Relaxed structures from a DFT study of interstitial H in amorphous In-Ga-Zn oxide (In:Ga:Zn = 1:1:4)

They can include metastable forms and reference structures, such as a clean host or a free molecule. Learned potentials proposed many of the starting structures, and made any amorphous part.

A periodic cell (Ga12HIn12O84Zn48, charge +1), relaxed in HSE06:
157
Lattice="12.5053 0 0 0 12.5053 0 0 0 12.5053" pbc="T T T"
O 0.404 7.987 -0.001
O 1.237 1.812 0.242
Zn 10.989 7.32 0.448
Zn 3.477 8.517 0.543
Ga 3.683 5.184 0.607
In 7.788 5.437 0.581
O 9.915 5.654 0.58
O 5.294 11.061 0.592
O 5.406 8.061 0.78
Zn 6.615 9.66 0.828
O 10.537 12.158 0.757
O 1.737 5.248 1.004
O 6.042 2.78 1.103
Ga 7.488 1.666 1.199
In 10.864 1.758 1.257
O 0.512 11.117 1.277
Zn 1.226 3.401 1.373
Zn 1.443 0.339 1.571
Zn 0.847 9.286 1.618
O 8.994 2.611 1.666
O 3.266 0.64 2.086
O 11.84 3.523 2.147
O 2.347 8.21 2.134
In 5.052 12.19 2.228
Zn 10.717 5.069 2.292
O 11.754 6.797 2.258
O 4.273 5.227 2.399
O 7.066 5.856 2.426
Zn 1.213 6.501 2.376
Zn 5.463 6.982 2.445
Zn 5.895 4.079 2.52
O 7.081 9.561 2.647
O 6.977 0.563 2.654
O 12.32 0.894 2.695
In 11.479 11.476 2.839
O 1.931 3.222 3.34
O 12.09 9.357 3.294
Zn 8.823 3.178 3.586
O 9.249 7.977 3.638
O 9.581 11.14 3.589
Ga 11.068 7.816 3.654
Ga 8.521 9.667 3.736
Zn 2.956 1.572 3.775
O 9.62 4.932 3.897
Zn 8.603 0.245 4
In 12.446 2.771 3.976
O 6.93 3.344 3.969
Zn 3.107 4.698 3.986
Zn 8.188 6.261 3.973
Zn 2.97 8.087 4.001
O 9.905 1.673 4.121
O 4.915 7.871 4.105
Zn 5.805 9.598 4.131
O 5.059 11.355 4.102
O 1.859 6.347 4.245
Zn 6.224 1.537 4.27
O 4.518 2.216 4.69
Zn 0.598 9.661 5.011
O 2.389 0.214 5.089
O 11.423 6.861 5.163
O 2.558 9.568 5.2
O 12.2 11.369 5.245
O 7.477 9.96 5.314
Zn 3.573 11.236 5.294
Zn 5.937 4.075 5.491
O 12.266 4.388 5.487
O 6.958 5.837 5.491
O 7.39 0.652 5.587
O 4.203 5.117 5.587
Ga 0.597 6.173 5.615
O 12.355 1.754 5.747
Zn 10.326 4.93 5.753
Zn 5.18 6.878 5.805
Ga 0.806 0.189 5.965
Zn 10.408 1.687 5.983
O 0.671 8.205 6.361
O 9.984 9.285 6.379
Zn 4.171 1.985 6.54
Zn 10.712 11.085 6.541
In 6.568 11.612 6.65
O 9.441 3.251 6.768
Ga 8.269 9.118 6.844
Zn 11.248 7.945 6.867
O 4.775 10.618 6.904
O 2.401 2.929 6.968
O 9.788 0.234 7.101
O 6.036 2.914 7.074
Zn 0.435 3.263 7.056
Zn 3.045 4.734 7.112
Ga 7.737 6.109 7.146
O 9.564 6.216 7.09
O 7.043 7.823 7.219
O 1.276 5.687 7.311
In 2.441 8.813 7.253
In 7.889 1.846 7.426
O 4.257 7.766 7.359
O 1.01 0.241 7.759
O 7.42 10.244 8.036
O 4.033 0.835 8.091
Zn 2.229 1.558 8.394
In 5.692 9.009 8.443
O 11.379 10.804 8.381
O 6.846 0.311 8.489
Zn 3.896 11.472 8.463
Zn 10.18 3.526 8.613
O 7.038 5.257 8.574
O 11.985 2.886 8.702
Zn 5.626 3.943 8.693
O 2.315 10.388 8.653
O 11.752 7.526 8.788
O 3.892 4.864 8.91
Ga 0.781 6.497 8.915
Zn 10.024 6.657 8.982
In 10.387 0.211 9.11
Zn 3.88 6.767 9.147
Zn 0.598 11.41 9.059
O 2.142 7.736 9.212
O 9.099 1.948 9.272
O 9.099 8.327 9.441
Zn 5.297 1.023 9.587
Zn 7.443 11.277 9.724
O 5.33 10.733 9.827
O 9.891 5.005 9.865
In 10.837 9.47 9.873
O 5.284 7.715 10.034
O 2.061 2.359 10.112
O 6.055 2.707 10.163
Zn 7.929 5.314 10.201
Zn 2.653 4.197 10.27
O 1.043 5.372 10.347
Zn 2.003 9.365 10.342
O 9.358 11.329 10.26
O 12.092 0.199 10.418
In 0.086 2.227 10.631
Zn 7.927 2.158 10.788
O 0.15 10 10.823
O 4.122 0.39 11.081
Ga 8.518 8.482 11.213
O 7.553 6.929 11.543
Ga 4.46 11.133 11.468
O 8.084 3.987 11.634
Zn 10.122 4.274 11.668
Ga 5.526 7.052 11.7
Zn 2.965 1.707 11.83
H 0.232 8.69 11.814
O 3.118 9.899 11.772
O 7.692 10.013 11.793
O 11.094 2.701 11.912
Zn 5.535 3.407 11.86
Zn 1.463 6.42 11.886
O 10.229 8.655 11.874
O 3.543 3.673 12.016
O 3.436 6.735 12.036
Zn 12.059 11.51 12.045
O 7.808 0.773 12.14
Zn 8.944 11.67 12.163
O 5.639 5.343 12.425

A periodic cell (Ga12HIn12O84Zn48, charge +1), relaxed in r2SCAN:
157
Lattice="12.5053 0 0 0 12.5053 0 0 0 12.5053" pbc="T T T"
O 1.238 1.836 0.202
Zn 11.007 7.334 0.448
Zn 3.489 8.505 0.544
Ga 3.684 5.184 0.591
In 7.799 5.423 0.58
O 9.934 5.666 0.567
O 5.35 11.079 0.604
O 10.521 12.154 0.736
O 5.416 8.055 0.778
Zn 6.639 9.645 0.849
O 1.73 5.24 0.956
O 6.015 2.785 1.099
Ga 7.471 1.679 1.192
In 10.825 1.763 1.205
O 0.52 11.124 1.244
Zn 1.217 3.407 1.36
Zn 1.441 0.34 1.516
Zn 0.883 9.302 1.6
O 8.966 2.663 1.652
O 3.257 0.664 2.04
O 11.817 3.54 2.093
O 2.348 8.177 2.114
In 5.049 12.209 2.239
Zn 10.71 5.089 2.288
Zn 1.211 6.488 2.327
O 11.757 6.801 2.282
O 4.274 5.225 2.388
O 7.088 5.858 2.438
Zn 5.494 6.994 2.446
Zn 5.896 4.091 2.517
O 12.32 0.911 2.627
O 6.985 0.581 2.658
O 7.083 9.456 2.666
In 11.471 11.487 2.834
O 1.889 3.213 3.329
O 12.129 9.393 3.268
O 9.54 11.157 3.545
Zn 8.823 3.214 3.571
Zn 2.911 1.562 3.745
Ga 11.133 7.854 3.685
O 9.307 7.979 3.691
Ga 8.526 9.658 3.754
In 12.366 2.712 3.919
O 9.651 4.963 3.925
Zn 8.606 0.273 3.98
O 6.935 3.354 3.964
Zn 3.138 4.64 3.964
Zn 8.211 6.302 3.98
Zn 2.968 8.026 3.975
O 9.94 1.713 4.086
O 4.914 7.856 4.098
Zn 5.788 9.583 4.128
O 5.089 11.37 4.134
O 1.866 6.27 4.192
Zn 6.191 1.56 4.258
O 4.473 2.245 4.65
O 2.366 0.159 5.015
Zn 0.609 9.774 4.985
O 2.567 9.502 5.139
O 12.099 11.473 5.121
O 11.689 7.077 5.244
O 7.457 9.957 5.311
Zn 3.559 11.192 5.283
O 7.386 0.683 5.546
Zn 5.945 4.115 5.474
O 12.185 4.331 5.511
Ga 0.598 5.949 5.506
O 6.947 5.864 5.46
O 4.205 5.129 5.571
O 12.34 1.741 5.725
Zn 10.245 4.853 5.81
Zn 5.161 6.906 5.818
Ga 0.789 0.169 5.91
Zn 10.389 1.648 5.968
O 9.971 9.305 6.362
Zn 4.17 2.035 6.516
Zn 10.725 11.091 6.533
In 6.542 11.613 6.581
O 9.445 3.235 6.763
O 0.5 9.072 6.754
O 2.365 2.979 6.948
Zn 11.365 8.104 6.916
Ga 8.269 9.127 6.86
O 4.728 10.631 6.911
O 6.018 2.938 7.042
O 9.545 6.223 7.03
O 9.744 0.236 7.089
Zn 0.399 3.134 7.062
Zn 3.025 4.786 7.09
Ga 7.716 6.125 7.124
O 1.361 5.947 7.205
O 7.021 7.836 7.213
In 2.442 8.905 7.29
In 7.872 1.843 7.412
O 4.235 7.787 7.366
O 1.011 0.234 7.702
O 7.402 10.276 8.014
O 4.033 0.892 8.064
Zn 2.217 1.55 8.363
In 5.683 9.034 8.448
O 11.34 10.879 8.398
O 6.8 0.327 8.45
Zn 3.936 11.536 8.498
Zn 10.167 3.527 8.623
O 7.033 5.254 8.552
O 11.949 2.813 8.697
Zn 5.608 3.957 8.668
O 11.733 7.528 8.81
O 2.385 10.466 8.773
O 3.884 4.888 8.882
Ga 0.791 6.554 8.897
Zn 9.994 6.675 8.915
Zn 0.617 11.382 9.005
In 10.396 0.245 9.114
Zn 3.864 6.789 9.155
O 9.075 1.965 9.263
O 2.148 7.779 9.261
O 9.074 8.347 9.4
Zn 5.297 1.054 9.577
Zn 7.436 11.326 9.688
O 9.899 5.028 9.831
O 5.372 10.76 9.847
In 10.836 9.479 9.86
O 5.285 7.725 10.032
O 2.089 2.356 10.078
O 6.061 2.733 10.142
Zn 2.663 4.198 10.241
Zn 7.928 5.324 10.178
O 1.048 5.364 10.285
O 9.32 11.362 10.253
O 12.129 0.184 10.416
Zn 2.016 9.399 10.4
In 0.116 2.213 10.65
Zn 7.932 2.168 10.792
O 0.146 9.982 10.835
O 4.152 0.408 11.079
Ga 8.514 8.479 11.193
O 7.558 6.917 11.523
Ga 4.495 11.146 11.486
O 8.101 3.995 11.607
Zn 10.142 4.31 11.637
Ga 5.537 7.049 11.691
Zn 2.989 1.715 11.821
Zn 5.538 3.409 11.842
Zn 1.467 6.425 11.831
O 10.233 8.64 11.847
H 0.228 8.688 11.804
O 3.139 9.929 11.827
O 7.704 10.001 11.819
O 11.045 2.692 11.851
O 3.546 3.675 11.987
O 3.439 6.736 12.012
Zn 12.057 11.505 12.027
O 7.806 0.784 12.137
Zn 8.92 11.654 12.161
O 5.644 5.337 12.425
O 0.411 7.975 12.498

A periodic cell (Ga12HIn12O84Zn48, charge +1), relaxed in HSE06:
157
Lattice="12.5053 0 0 0 12.5053 0 0 0 12.5053" pbc="T T T"
O 1.24 1.827 0.206
Zn 11.002 7.334 0.458
Zn 3.483 8.506 0.535
Ga 3.685 5.183 0.582
In 7.801 5.445 0.57
O 9.928 5.669 0.578
O 5.341 11.08 0.596
O 10.524 12.171 0.732
O 5.407 8.054 0.773
Zn 6.625 9.646 0.855
O 1.735 5.237 0.957
O 6.03 2.786 1.091
Ga 7.473 1.671 1.194
In 10.834 1.766 1.203
O 0.507 11.132 1.251
Zn 1.212 3.402 1.358
Zn 1.437 0.343 1.523
Zn 0.866 9.31 1.607
O 8.977 2.627 1.658
O 3.254 0.651 2.057
O 11.817 3.537 2.113
O 2.34 8.191 2.108
In 5.036 12.204 2.223
Zn 10.714 5.091 2.296
Zn 1.215 6.495 2.322
O 11.758 6.808 2.291
O 4.279 5.216 2.374
O 7.096 5.854 2.424
Zn 5.495 6.984 2.437
Zn 5.907 4.089 2.502
O 12.303 0.914 2.632
O 6.959 0.578 2.652
O 7.101 9.426 2.661
In 11.463 11.497 2.829
O 1.893 3.204 3.334
O 12.12 9.406 3.273
O 9.538 11.147 3.517
Zn 8.822 3.198 3.568
Ga 11.139 7.862 3.691
O 9.316 7.976 3.704
Ga 8.534 9.648 3.746
Zn 2.925 1.554 3.759
In 12.387 2.714 3.918
O 9.646 4.949 3.926
Zn 8.59 0.252 3.974
O 6.93 3.354 3.962
Zn 3.139 4.648 3.952
Zn 8.211 6.289 3.976
Zn 2.97 8.036 3.963
O 9.907 1.689 4.103
O 4.913 7.849 4.089
Zn 5.804 9.575 4.113
O 5.058 11.334 4.082
O 1.866 6.267 4.186
Zn 6.203 1.558 4.265
O 4.483 2.218 4.671
O 2.352 0.152 5.022
Zn 0.609 9.793 4.991
O 2.562 9.495 5.144
O 12.094 11.485 5.128
O 11.717 7.105 5.245
O 7.465 9.963 5.303
Zn 3.556 11.187 5.259
Zn 5.953 4.109 5.481
O 12.185 4.34 5.5
O 6.949 5.864 5.47
Ga 0.599 5.952 5.499
O 7.377 0.66 5.561
O 4.206 5.119 5.569
O 12.335 1.756 5.715
Zn 10.236 4.829 5.811
Zn 5.153 6.898 5.806
Ga 0.78 0.184 5.911
Zn 10.386 1.64 5.968
O 9.968 9.306 6.373
Zn 4.177 2.043 6.536
Zn 10.729 11.087 6.545
In 6.548 11.607 6.602
O 9.435 3.216 6.775
O 0.512 9.103 6.767
Ga 8.264 9.13 6.844
Zn 11.384 8.127 6.916
O 4.738 10.647 6.896
O 2.367 2.98 6.961
O 9.542 6.202 7.031
O 9.751 0.232 7.104
O 6.036 2.938 7.053
Zn 0.4 3.146 7.056
Zn 3.025 4.787 7.091
Ga 7.718 6.128 7.128
O 1.361 5.95 7.195
O 7.032 7.838 7.214
In 2.446 8.918 7.288
In 7.874 1.83 7.418
O 4.238 7.81 7.359
O 0.986 0.259 7.702
O 7.395 10.262 8.012
O 4.032 0.89 8.079
Zn 2.22 1.55 8.367
In 5.691 9.021 8.446
O 11.321 10.861 8.418
O 6.805 0.321 8.452
Zn 3.948 11.528 8.489
Zn 10.163 3.513 8.634
O 7.035 5.274 8.561
O 11.967 2.872 8.705
Zn 5.622 3.969 8.674
O 11.745 7.524 8.802
O 2.377 10.48 8.755
O 3.887 4.895 8.877
Ga 0.806 6.564 8.885
Zn 10.016 6.664 8.902
Zn 0.6 11.385 8.976
In 10.367 0.213 9.124
Zn 3.866 6.799 9.147
O 2.154 7.793 9.242
O 9.077 1.947 9.269
O 9.096 8.332 9.426
Zn 5.298 1.062 9.581
Zn 7.427 11.311 9.688
O 9.889 5.027 9.835
O 5.368 10.746 9.841
In 10.843 9.46 9.872
O 5.293 7.721 10.028
O 2.066 2.359 10.082
O 6.065 2.738 10.145
Zn 2.659 4.196 10.23
Zn 7.932 5.335 10.186
O 1.066 5.388 10.275
O 9.306 11.347 10.261
O 12.097 0.195 10.405
Zn 2.008 9.42 10.384
In 0.098 2.208 10.631
Zn 7.931 2.175 10.796
O 0.138 9.979 10.839
O 4.149 0.403 11.077
Ga 8.525 8.485 11.207
O 7.559 6.929 11.531
Ga 4.491 11.145 11.479
O 8.101 4.005 11.62
Zn 10.139 4.314 11.642
Ga 5.535 7.055 11.69
Zn 2.977 1.72 11.806
Zn 5.543 3.421 11.845
Zn 1.47 6.422 11.836
H 0.225 8.681 11.811
O 3.141 9.927 11.812
O 7.711 9.992 11.839
O 11.084 2.721 11.875
O 10.237 8.648 11.862
O 3.553 3.68 11.978
O 3.441 6.734 12.013
Zn 12.05 11.509 12.023
O 7.803 0.786 12.138
Zn 8.916 11.658 12.167
O 5.649 5.348 12.42
O 0.408 7.971 12.498

A periodic cell (Ga12HIn12O84Zn48, charge +1), relaxed in r2SCAN:
157
Lattice="12.5053 0 0 0 12.5053 0 0 0 12.5053" pbc="T T T"
O 0.411 7.975 0.034
O 1.225 1.824 0.232
Zn 11.077 7.323 0.377
O 9.942 5.67 0.539
Ga 3.671 5.192 0.622
In 7.805 5.444 0.585
Zn 3.471 8.52 0.571
O 5.311 11.072 0.591
O 5.417 8.075 0.785
Zn 6.632 9.669 0.809
O 10.516 12.154 0.765
O 1.744 5.25 1.019
O 6.01 2.766 1.111
Ga 7.48 1.677 1.192
In 10.837 1.755 1.282
O 0.522 11.114 1.283
Zn 1.226 3.416 1.366
Zn 0.818 9.236 1.541
Zn 1.448 0.338 1.576
O 8.969 2.662 1.651
O 3.281 0.693 2.017
O 11.828 3.53 2.115
O 2.365 8.226 2.16
In 5.063 12.21 2.232
Zn 10.703 5.08 2.272
O 11.737 6.776 2.281
O 4.276 5.245 2.416
O 7.067 5.868 2.435
Zn 1.195 6.54 2.356
Zn 5.889 4.09 2.518
Zn 5.464 6.998 2.451
O 7.076 9.605 2.638
O 7.005 0.569 2.658
O 12.337 0.897 2.697
In 11.509 11.46 2.887
O 1.928 3.248 3.329
O 12.094 9.338 3.289
Zn 8.813 3.197 3.581
O 9.589 11.149 3.623
Zn 2.959 1.607 3.725
Ga 11.057 7.806 3.657
O 9.232 7.983 3.664
Ga 8.514 9.681 3.743
O 9.621 4.941 3.894
Zn 8.608 0.256 3.988
In 12.431 2.794 3.967
O 6.926 3.35 3.966
Zn 3.091 4.728 3.986
Zn 8.185 6.274 3.983
Zn 2.97 8.088 4.016
O 9.919 1.691 4.084
O 4.923 7.886 4.114
Zn 5.794 9.613 4.126
O 5.091 11.397 4.136
Zn 6.221 1.542 4.265
O 1.844 6.361 4.251
O 4.512 2.23 4.675
O 2.382 0.204 4.977
Zn 0.602 9.633 4.991
O 11.404 6.854 5.183
O 2.562 9.581 5.21
O 12.198 11.356 5.219
O 7.467 9.964 5.323
Zn 3.573 11.251 5.298
Zn 5.913 4.088 5.475
O 12.261 4.381 5.511
O 6.95 5.835 5.484
O 7.405 0.675 5.579
O 4.191 5.139 5.591
Ga 0.588 6.171 5.629
O 12.342 1.742 5.731
Zn 10.321 4.944 5.755
Zn 5.185 6.899 5.818
Ga 0.821 0.191 5.893
Zn 10.393 1.682 5.96
O 0.657 8.213 6.371
O 9.988 9.298 6.414
Zn 4.172 1.993 6.524
Zn 10.728 11.086 6.547
In 6.552 11.62 6.626
O 9.457 3.259 6.756
O 2.387 2.937 6.938
Zn 11.237 7.937 6.88
Ga 8.264 9.119 6.863
O 4.742 10.626 6.913
O 9.815 0.23 7.099
O 6.018 2.928 7.062
Zn 0.411 3.214 7.064
Zn 3.025 4.744 7.108
Ga 7.725 6.111 7.143
O 9.556 6.225 7.096
O 7.017 7.827 7.205
O 1.255 5.686 7.337
In 2.434 8.828 7.263
In 7.88 1.865 7.425
O 4.245 7.762 7.368
O 1.098 0.248 7.678
O 7.412 10.262 8.04
O 4.042 0.857 8.082
Zn 2.243 1.594 8.393
O 11.451 10.815 8.392
O 6.838 0.321 8.491
In 5.681 9.023 8.452
Zn 3.889 11.499 8.478
Zn 10.193 3.527 8.605
O 7.025 5.252 8.572
O 11.947 2.72 8.7
Zn 5.604 3.942 8.688
O 2.311 10.4 8.714
O 11.731 7.544 8.81
O 3.876 4.858 8.911
Ga 0.758 6.501 8.945
Zn 9.996 6.665 8.996
Zn 0.663 11.472 8.993
In 10.454 0.278 9.106
Zn 3.874 6.756 9.147
O 2.135 7.738 9.222
O 9.092 1.965 9.267
O 9.044 8.336 9.389
Zn 5.3 1.028 9.592
Zn 7.46 11.303 9.719
In 10.782 9.497 9.849
O 5.315 10.751 9.827
O 9.917 4.993 9.855
O 5.259 7.726 10.042
O 2.089 2.369 10.114
O 6.055 2.717 10.161
Zn 7.931 5.294 10.19
O 9.397 11.363 10.238
Zn 2.65 4.219 10.298
O 12.199 0.131 10.427
O 1.031 5.367 10.375
Zn 2.054 9.325 10.37
In 0.124 2.205 10.687
Zn 7.931 2.16 10.788
O 0.114 9.904 10.953
O 4.122 0.403 11.08
Ga 8.486 8.474 11.185
O 7.535 6.919 11.521
Ga 4.46 11.143 11.475
O 8.091 3.984 11.626
H 0.146 9.095 11.611
Zn 10.138 4.258 11.667
Ga 5.503 7.044 11.706
O 7.677 10.037 11.741
O 10.201 8.648 11.826
O 3.107 9.917 11.806
Zn 2.992 1.714 11.868
O 11.027 2.625 11.875
Zn 5.534 3.412 11.859
Zn 1.426 6.468 11.91
O 3.54 3.673 12.03
O 3.439 6.742 12.037
O 7.801 0.772 12.133
Zn 12.053 11.559 12.096
Zn 8.944 11.671 12.149
O 5.64 5.335 12.444

A periodic cell (Ga12HIn12O84Zn48, charge +1), relaxed in HSE06:
157
Lattice="12.5053 0 0 0 12.5053 0 0 0 12.5053" pbc="T T T"
O 0.408 7.971 0.037
O 1.225 1.814 0.234
Zn 11.073 7.327 0.388
Ga 3.672 5.19 0.613
In 7.807 5.461 0.577
O 9.936 5.673 0.551
Zn 3.465 8.52 0.558
O 5.302 11.078 0.585
O 5.405 8.072 0.779
Zn 6.613 9.669 0.815
O 10.519 12.169 0.757
O 1.75 5.244 1.017
O 6.027 2.766 1.105
Ga 7.484 1.669 1.197
In 10.85 1.76 1.274
O 0.508 11.119 1.283
Zn 1.222 3.41 1.369
Zn 0.804 9.241 1.541
Zn 1.442 0.34 1.58
O 8.983 2.624 1.663
O 3.275 0.678 2.041
O 11.829 3.525 2.134
O 2.358 8.239 2.151
In 5.05 12.209 2.219
Zn 10.709 5.082 2.279
Zn 1.199 6.548 2.344
O 11.737 6.783 2.29
O 4.28 5.237 2.402
O 7.074 5.864 2.421
Zn 5.464 6.988 2.44
Zn 5.9 4.086 2.506
O 7.092 9.573 2.634
O 6.981 0.566 2.656
O 12.318 0.896 2.698
In 11.498 11.466 2.869
O 1.929 3.238 3.336
O 12.086 9.349 3.293
Zn 8.816 3.186 3.585
O 9.587 11.142 3.589
Zn 2.969 1.601 3.744
Ga 11.062 7.812 3.664
O 9.241 7.981 3.676
Ga 8.522 9.673 3.735
O 9.62 4.933 3.897
Zn 8.599 0.241 3.99
In 12.445 2.798 3.969
O 6.923 3.351 3.965
Zn 3.093 4.734 3.974
Zn 8.185 6.263 3.978
Zn 2.973 8.098 4.001
O 9.892 1.674 4.112
O 4.922 7.88 4.104
Zn 5.809 9.607 4.114
O 5.06 11.363 4.087
O 1.845 6.363 4.241
Zn 6.234 1.541 4.274
O 4.523 2.208 4.692
O 2.376 0.204 5
Zn 0.606 9.651 4.99
O 11.417 6.866 5.187
O 2.563 9.576 5.21
O 12.2 11.365 5.235
O 7.477 9.971 5.315
Zn 3.573 11.247 5.277
Zn 5.923 4.084 5.483
O 12.264 4.39 5.5
O 6.953 5.836 5.492
O 7.398 0.657 5.598
O 4.194 5.13 5.586
Ga 0.594 6.176 5.617
O 12.342 1.758 5.722
Zn 10.324 4.942 5.753
Zn 5.18 6.89 5.804
Ga 0.813 0.206 5.9
Zn 10.394 1.679 5.973
O 0.666 8.226 6.369
O 9.985 9.298 6.424
Zn 4.177 2.001 6.541
Zn 10.737 11.08 6.56
In 6.561 11.618 6.652
O 9.442 3.242 6.774
Ga 8.26 9.123 6.845
Zn 11.253 7.951 6.88
O 4.758 10.64 6.901
O 2.394 2.942 6.953
O 9.828 0.223 7.115
O 6.033 2.927 7.075
Zn 0.42 3.234 7.057
Zn 3.029 4.749 7.109
Ga 7.727 6.114 7.147
O 9.553 6.212 7.094
O 7.027 7.829 7.205
O 1.264 5.704 7.321
In 2.437 8.828 7.253
In 7.879 1.858 7.434
O 4.25 7.78 7.361
O 1.064 0.277 7.685
O 7.408 10.248 8.04
O 4.04 0.851 8.093
Zn 2.246 1.594 8.395
In 5.688 9.01 8.448
O 11.433 10.791 8.414
O 6.847 0.315 8.496
Zn 3.897 11.488 8.469
Zn 10.187 3.514 8.616
O 7.028 5.268 8.579
O 11.972 2.801 8.707
Zn 5.616 3.954 8.695
O 2.298 10.407 8.685
O 11.74 7.538 8.805
O 3.88 4.867 8.909
Ga 0.773 6.51 8.931
Zn 10.016 6.653 8.982
Zn 0.642 11.475 8.968
In 10.414 0.236 9.119
Zn 3.876 6.767 9.141
O 2.14 7.751 9.203
O 9.098 1.942 9.277
O 9.061 8.318 9.418
Zn 5.3 1.035 9.593
Zn 7.445 11.278 9.728
O 5.31 10.736 9.822
O 9.899 4.994 9.86
In 10.781 9.477 9.865
O 5.27 7.722 10.037
O 2.067 2.371 10.117
O 6.06 2.719 10.164
Zn 7.931 5.304 10.2
O 9.383 11.336 10.25
Zn 2.646 4.217 10.289
Zn 2.047 9.345 10.348
O 12.162 0.142 10.412
O 1.048 5.39 10.362
In 0.104 2.204 10.66
Zn 7.93 2.165 10.795
O 0.108 9.899 10.956
O 4.118 0.398 11.077
Ga 8.492 8.476 11.2
O 7.535 6.927 11.533
Ga 4.457 11.143 11.469
O 8.089 3.992 11.641
H 0.145 9.102 11.612
Zn 10.133 4.267 11.67
Ga 5.5 7.048 11.705
Zn 2.977 1.718 11.849
O 10.201 8.659 11.843
O 3.11 9.915 11.787
O 7.674 10.026 11.756
O 11.065 2.658 11.894
Zn 5.54 3.419 11.864
Zn 1.429 6.466 11.912
O 3.547 3.676 12.02
O 3.442 6.739 12.035
O 7.802 0.773 12.137
Zn 12.046 11.566 12.089
Zn 8.936 11.671 12.157
O 5.644 5.343 12.439

A periodic cell (Ga12HIn12O84Zn48, charge +1), relaxed in r2SCAN:
157
Lattice="12.5053 0 0 0 12.5053 0 0 0 12.5053" pbc="T T T"
O 0.418 7.943 0.052
O 1.232 1.824 0.215
Zn 11.084 7.324 0.396
Ga 3.675 5.178 0.608
In 7.819 5.428 0.588
O 9.957 5.675 0.551
Zn 3.48 8.496 0.569
O 5.357 11.081 0.609
O 5.418 8.054 0.788
Zn 6.64 9.643 0.846
O 10.502 12.159 0.754
O 1.744 5.224 0.982
O 6 2.762 1.111
Ga 7.465 1.67 1.203
In 10.809 1.762 1.24
O 0.515 11.115 1.261
Zn 1.214 3.404 1.367
Zn 1.441 0.327 1.544
Zn 0.833 9.245 1.54
O 8.95 2.671 1.657
O 3.267 0.684 2.014
O 11.808 3.536 2.098
O 2.362 8.195 2.141
In 5.045 12.207 2.244
Zn 10.703 5.096 2.291
Zn 1.195 6.526 2.303
O 11.742 6.779 2.332
O 4.283 5.223 2.402
O 7.101 5.852 2.446
Zn 5.9 4.086 2.515
Zn 5.5 6.985 2.452
O 12.317 0.906 2.645
O 6.985 0.57 2.67
O 7.094 9.457 2.663
In 11.481 11.473 2.862
O 1.891 3.215 3.338
O 12.129 9.381 3.28
Zn 8.813 3.211 3.58
O 9.544 11.146 3.557
Zn 2.925 1.572 3.732
Ga 11.131 7.846 3.711
O 9.303 7.972 3.744
Ga 8.527 9.65 3.763
In 12.373 2.731 3.926
O 9.652 4.95 3.939
Zn 8.596 0.254 3.982
O 6.925 3.346 3.973
Zn 3.125 4.664 3.964
Zn 8.212 6.292 3.998
Zn 2.975 8.018 3.983
O 9.918 1.698 4.081
O 4.926 7.847 4.109
Zn 5.794 9.575 4.123
O 5.089 11.359 4.134
O 1.855 6.27 4.195
Zn 6.197 1.55 4.274
O 4.475 2.221 4.671
O 2.353 0.132 4.945
Zn 0.616 9.757 4.984
O 12.094 11.461 5.126
O 2.571 9.486 5.158
O 11.707 7.101 5.284
O 7.458 9.952 5.323
Zn 3.555 11.182 5.277
Zn 5.932 4.108 5.48
O 12.185 4.328 5.541
O 6.945 5.848 5.473
Ga 0.599 5.947 5.519
O 7.388 0.669 5.567
O 4.197 5.126 5.584
O 12.324 1.734 5.713
Zn 10.24 4.841 5.826
Zn 5.163 6.902 5.83
Ga 0.794 0.173 5.862
Zn 10.372 1.628 5.958
O 9.976 9.309 6.42
Zn 4.172 2.038 6.534
Zn 10.74 11.085 6.557
In 6.532 11.601 6.595
O 9.447 3.215 6.775
O 0.501 9.144 6.792
Zn 11.394 8.124 6.946
Ga 8.264 9.116 6.871
O 4.709 10.634 6.921
O 2.35 2.982 6.956
O 9.538 6.206 7.044
O 9.77 0.224 7.112
O 6.017 2.935 7.056
Zn 0.379 3.087 7.083
Zn 3.011 4.789 7.101
Ga 7.711 6.115 7.136
O 1.36 5.971 7.223
O 7.011 7.827 7.213
In 2.445 8.904 7.298
In 7.867 1.835 7.429
O 4.233 7.785 7.38
O 1.058 0.261 7.647
O 7.394 10.265 8.029
O 4.039 0.894 8.08
Zn 2.233 1.57 8.383
O 11.373 10.878 8.441
O 6.8 0.316 8.468
In 5.685 9.02 8.466
Zn 3.939 11.537 8.517
Zn 10.167 3.509 8.636
O 7.029 5.252 8.57
O 11.916 2.692 8.713
Zn 5.603 3.955 8.682
O 11.732 7.543 8.835
O 2.373 10.473 8.812
O 3.876 4.878 8.893
Ga 0.788 6.562 8.924
Zn 10 6.67 8.919
Zn 0.655 11.408 8.906
In 10.433 0.275 9.13
Zn 3.863 6.777 9.164
O 9.067 1.954 9.279
O 2.152 7.786 9.265
O 9.04 8.329 9.393
Zn 5.302 1.052 9.596
Zn 7.444 11.317 9.7
O 9.917 5.015 9.834
In 10.765 9.501 9.867
O 5.356 10.75 9.854
O 5.277 7.717 10.048
O 2.088 2.36 10.097
O 6.064 2.733 10.155
Zn 7.939 5.31 10.186
Zn 2.657 4.208 10.271
O 1.053 5.375 10.309
O 9.347 11.368 10.255
O 12.194 0.122 10.427
Zn 2.058 9.373 10.416
In 0.13 2.177 10.69
Zn 7.933 2.166 10.811
O 0.104 9.887 10.965
O 4.148 0.404 11.088
Ga 8.491 8.46 11.197
O 7.545 6.903 11.527
Ga 4.492 11.144 11.498
O 8.114 3.991 11.619
Zn 10.159 4.295 11.647
H 0.127 9.083 11.614
Ga 5.516 7.032 11.709
O 10.208 8.64 11.834
O 7.688 10.005 11.793
Zn 3 1.713 11.852
O 11.026 2.648 11.853
Zn 5.54 3.409 11.857
Zn 1.435 6.458 11.87
O 3.133 9.932 11.852
O 3.549 3.667 12.002
O 3.446 6.726 12.022
O 7.799 0.774 12.147
Zn 12.048 11.561 12.082
Zn 8.913 11.648 12.168
O 5.651 5.325 12.45
